Relaxed crystal structures

ScAl (Pm-3m), relaxed in PBEsol:
{"group": "Pm-3m", "cell": {"a": 3.345}, "sites": [["Sc", "1a", 0, 0, 0], ["Al", "1b", 0.5, 0.5, 0.5]]}

LiAl (Pm-3m), relaxed in PBEsol:
{"group": "Pm-3m", "cell": {"a": 3.117}, "sites": [["Li", "1a", 0, 0, 0], ["Al", "1b", 0.5, 0.5, 0.5]]}

TcSi (Pm-3m), relaxed in PBEsol:
{"group": "Pm-3m", "cell": {"a": 2.942}, "sites": [["Si", "1a", 0, 0, 0], ["Tc", "1b", 0.5, 0.5, 0.5]]}
